Relaxed surfaces of SmZr2N3 (P-3m1)

Miller indices refer to the conventional cell with roughly a = 3.3 Å, c = 8.2 Å. A slab's termination, or an adsorbate's site, needn't be the most stable one. Unless it was free, the lattice is the bulk crystal's, which may come from another functional.

A (01-12) slab (12 N, 4 Sm and 8 Zr atoms), relaxed in RPBE:
24
Lattice="3.3453 0 0 0 10.1627 0 0 0 22.8604" pbc="T T F"
N 1.673 1.911 7.779
Sm 0 10.106 7.803
N 1.673 5.087 7.938
N 1.673 8.23 7.93
Zr 0 3.436 7.994
Zr 0 6.707 8.102
N 0 3.5 10.076
N 0 6.722 10.206
N 0 9.947 10.174
Sm 1.673 1.618 10.267
Zr 1.673 5.082 10.312
Zr 1.673 8.403 10.307
Zr 0 10.036 12.548
Sm 0 3.337 12.594
Zr 0 6.715 12.553
N 1.673 5.171 12.686
N 1.673 8.396 12.654
N 1.673 1.455 12.784
Zr 1.673 8.411 14.758
Zr 1.673 1.519 14.867
N 0 6.888 14.93
N 0 10.031 14.922
N 0 3.045 15.081
Sm 1.673 5.012 15.057

A (01-12) slab with H added as an adsorbate (1 H, 24 N, 8 Sm and 16 Zr atoms), relaxed in RPBE with the first 24 atoms held:
49
Lattice="6.6906 0 0 0 10.1627 0 0 0 22.8604" pbc="T T F"
N 1.673 1.911 6.529
N 5.018 1.911 6.529
Sm 0 10.106 6.553
Sm 3.345 10.106 6.553
Zr 0 3.436 6.744
Zr 3.345 3.436 6.744
N 1.673 5.087 6.688
N 5.018 5.087 6.688
N 1.673 8.23 6.68
N 5.018 8.23 6.68
Zr 0 6.707 6.852
Zr 3.345 6.707 6.852
N 0 3.5 8.826
N 3.345 3.5 8.826
N 0 9.947 8.924
N 3.345 9.947 8.924
Sm 1.673 1.618 9.017
Sm 5.018 1.618 9.017
N 0 6.722 8.956
N 3.345 6.722 8.956
Zr 1.673 5.082 9.062
Zr 5.018 5.082 9.062
Zr 1.673 8.403 9.057
Zr 5.018 8.403 9.057
Zr 0 6.697 11.328
Zr 3.345 6.688 11.319
Zr 0 10.037 11.291
Zr 3.345 10.038 11.29
Sm 0 3.353 11.36
Sm 3.345 3.362 11.373
N 1.675 8.396 11.411
N 5.015 8.396 11.411
N 1.675 1.449 11.532
N 5.016 1.449 11.532
N 1.675 5.176 11.473
N 5.016 5.176 11.473
Zr 1.674 8.406 13.509
Zr 5.016 8.406 13.509
Zr 1.668 1.512 13.612
Zr 5.022 1.512 13.612
N 0 6.942 13.57
N 3.345 6.882 13.708
N 0 10.024 13.659
N 3.345 10.026 13.653
N 0 2.978 13.753
N 3.345 3.047 13.851
Sm 1.619 5.002 13.992
Sm 5.072 5.002 13.992
H 0 5.08 15.625

A (01-12) slab with H added as an adsorbate (1 H, 24 N, 8 Sm and 16 Zr atoms), relaxed in RPBE with the first 24 atoms held:
49
Lattice="6.6906 0 0 0 10.1627 0 0 0 22.8604" pbc="T T F"
N 1.673 1.911 6.529
N 5.018 1.911 6.529
Sm 0 10.106 6.553
Sm 3.345 10.106 6.553
Zr 0 3.436 6.744
Zr 3.345 3.436 6.744
N 1.673 5.087 6.688
N 5.018 5.087 6.688
N 1.673 8.23 6.68
N 5.018 8.23 6.68
Zr 0 6.707 6.852
Zr 3.345 6.707 6.852
N 0 3.5 8.826
N 3.345 3.5 8.826
N 0 9.947 8.924
N 3.345 9.947 8.924
Sm 1.673 1.618 9.017
Sm 5.018 1.618 9.017
N 0 6.722 8.956
N 3.345 6.722 8.956
Zr 1.673 5.082 9.062
Zr 5.018 5.082 9.062
Zr 1.673 8.403 9.057
Zr 5.018 8.403 9.057
Sm 0.001 3.341 11.343
Sm 3.344 3.341 11.343
Zr 0.021 6.737 11.33
Zr 3.324 6.737 11.33
Zr 0.024 10.015 11.312
Zr 3.321 10.015 11.312
N 5.018 5.178 11.435
N 1.673 8.396 11.412
N 5.018 8.399 11.426
N 1.673 1.447 11.545
N 5.018 1.446 11.54
N 1.673 5.174 11.456
Zr 5.018 8.405 13.53
Zr 1.673 1.529 13.627
Zr 5.018 1.518 13.61
N 3.364 6.876 13.625
N 6.672 6.876 13.625
N 3.352 10.036 13.648
N 6.683 10.036 13.648
N 0.003 3.052 13.825
N 3.342 3.052 13.825
Sm 1.673 5.021 13.842
Sm 5.018 5.007 13.805
Zr 1.673 8.414 13.754
H 1.67 8.241 15.718
